Relaxed structures: Fm-3m Co2FeSi(100) on Pm-3m CuAu3(100)

1 cell of Co2FeSi(100) on 1 of CuAu3(100), with [01-1] along [010]; the film is strained by +1.2% and +1.2% in the plane and −1.3% along its normal. The learned potential PET-MAD placed the film on the substrate, for up to three pairs of terminations. DFT then relaxed up to 6 Å on each side of the interface, with the rest of the substrate held and the rest of the film rigid, and the same atoms of each slab alone.

The interface (9 Au, 10 Co, 3 Cu, 5 Fe and 5 Si atoms), relaxed in r2SCAN+rVV10:
32
Lattice="3.9988 0 0 0 3.9988 0 0 0 38.4" pbc="T T F"
Au 0.001 1.996 7.199
Au 2 3.995 7.198
Cu 0 0.001 9.138
Au 1.999 1.998 9.18
Au 0.001 1.999 11.169
Au 2 3.998 11.168
Au 2.002 1.997 13.165
Cu 0.004 3.996 13.187
Au 0.005 1.997 15.158
Au 2.004 3.996 15.158
Au 2.005 1.996 17.145
Cu 0.006 3.996 17.177
Co 0.006 1.996 18.837
Co 2.006 3.996 18.837
Fe 2.006 1.996 20.085
Si 0.006 3.996 20.106
Co 0.007 1.996 21.53
Co 2.006 3.995 21.53
Si 2.006 1.996 22.858
Fe 0.006 3.995 22.869
Co 0.006 1.996 24.267
Co 2.006 3.995 24.267
Fe 2.006 1.996 25.645
Si 0.006 3.995 25.645
Co 0.006 1.996 27.023
Co 2.006 3.995 27.023
Si 2.006 1.996 28.401
Fe 0.006 3.995 28.401
Co 0.006 1.996 29.779
Co 2.006 3.995 29.779
Fe 2.006 1.996 31.158
Si 0.006 3.995 31.158

The strained slab of Fm-3m Co2FeSi(100) alone (10 Co, 5 Fe and 5 Si atoms), relaxed in r2SCAN+rVV10:
20
Lattice="3.9988 0 0 0 3.9988 0 0 0 25.6" pbc="T T F"
Co 0.008 1.996 6.701
Co 2.008 3.995 6.701
Fe 2.008 1.996 7.922
Si 0.009 3.995 7.904
Co 0.008 1.996 9.392
Co 2.008 3.995 9.392
Si 2.008 1.996 10.7
Fe 0.009 3.995 10.706
Co 0.008 1.996 12.111
Co 2.008 3.995 12.111
Fe 2.008 1.996 13.489
Si 0.008 3.995 13.489
Co 0.008 1.996 14.867
Co 2.008 3.995 14.867
Si 2.008 1.996 16.245
Fe 0.008 3.995 16.245
Co 0.008 1.996 17.624
Co 2.008 3.995 17.624
Fe 2.008 1.996 19.002
Si 0.008 3.995 19.002

The interface (9 Au, 10 Co, 3 Cu, 5 Fe and 5 Si atoms), relaxed in r2SCAN+rVV10:
32
Lattice="3.9988 0 0 0 3.9988 0 0 0 38.4" pbc="T T F"
Au 0.001 1.996 7.141
Au 2 3.995 7.139
Cu 0 0.001 9.08
Au 1.999 1.998 9.121
Au 0.001 1.999 11.11
Au 2 3.998 11.109
Cu 0 0.001 13.123
Au 2.001 1.998 13.113
Au 0.006 1.992 15.148
Au 2.005 3.991 15.072
Au 2.009 1.983 17.14
Cu 0.006 3.981 17.17
Fe 0.01 1.98 18.816
Si 2.003 3.979 18.834
Co 2.011 1.979 20.223
Co 0.003 3.979 20.18
Si 0.01 1.979 21.587
Fe 2.003 3.978 21.596
Co 2.01 1.978 22.972
Co 0.006 3.977 22.964
Fe 0.008 1.978 24.35
Si 2.007 3.977 24.35
Co 2.007 1.978 25.728
Co 0.008 3.977 25.728
Si 0.008 1.978 27.106
Fe 2.007 3.977 27.106
Co 2.007 1.978 28.484
Co 0.008 3.977 28.484
Fe 0.008 1.978 29.862
Si 2.007 3.977 29.862
Co 2.007 1.978 31.241
Co 0.008 3.977 31.241

The strained slab of Fm-3m Co2FeSi(100) alone (10 Co, 5 Fe and 5 Si atoms), relaxed in r2SCAN+rVV10:
20
Lattice="3.9988 0 0 0 3.9988 0 0 0 25.6" pbc="T T F"
Fe 0.011 1.974 6.572
Si 2.01 3.973 6.607
Co 2.01 1.974 7.961
Co 0.011 3.973 7.961
Fe 2.01 3.973 9.344
Si 0.011 1.974 9.355
Co 2.01 1.974 10.733
Co 0.011 3.973 10.733
Fe 0.011 1.974 12.111
Si 2.01 3.973 12.111
Co 2.01 1.974 13.489
Co 0.011 3.973 13.489
Si 0.011 1.974 14.867
Fe 2.01 3.973 14.867
Co 2.01 1.974 16.245
Co 0.011 3.973 16.245
Fe 0.011 1.974 17.624
Si 2.01 3.973 17.624
Co 2.01 1.974 19.002
Co 0.011 3.973 19.002

The interface (9 Au, 10 Co, 3 Cu, 5 Fe and 5 Si atoms), relaxed in r2SCAN+rVV10:
32
Lattice="3.9988 0 0 0 3.9988 0 0 0 38.4" pbc="T T F"
Au 2.002 1.996 7.071
Cu 0.001 0.002 7.301
Au 1.999 0.001 9.13
Au 3.997 2 9.129
Cu 3.994 0.002 11.13
Au 2 2 11.149
Au 1.998 0.002 13.144
Au 0 2.002 13.146
Cu 0 0.003 15.138
Au 2.001 2.003 15.128
Au 2.003 0.005 17.135
Au 0.003 2.005 17.104
Co 2.003 2.004 18.932
Co 0.005 0.006 18.958
Fe 2.005 0.005 20.204
Si 0.005 2.005 20.239
Co 2.004 2.005 21.647
Co 0.005 0.006 21.654
Si 2.005 0.005 22.979
Fe 0.005 2.005 22.99
Co 0.005 0.006 24.386
Co 2.005 2.005 24.386
Fe 2.005 0.006 25.764
Si 0.005 2.005 25.764
Co 0.005 0.006 27.142
Co 2.005 2.005 27.142
Si 2.005 0.006 28.52
Fe 0.005 2.005 28.52
Co 0.005 0.006 29.898
Co 2.005 2.005 29.898
Fe 2.005 0.006 31.276
Si 0.005 2.005 31.276
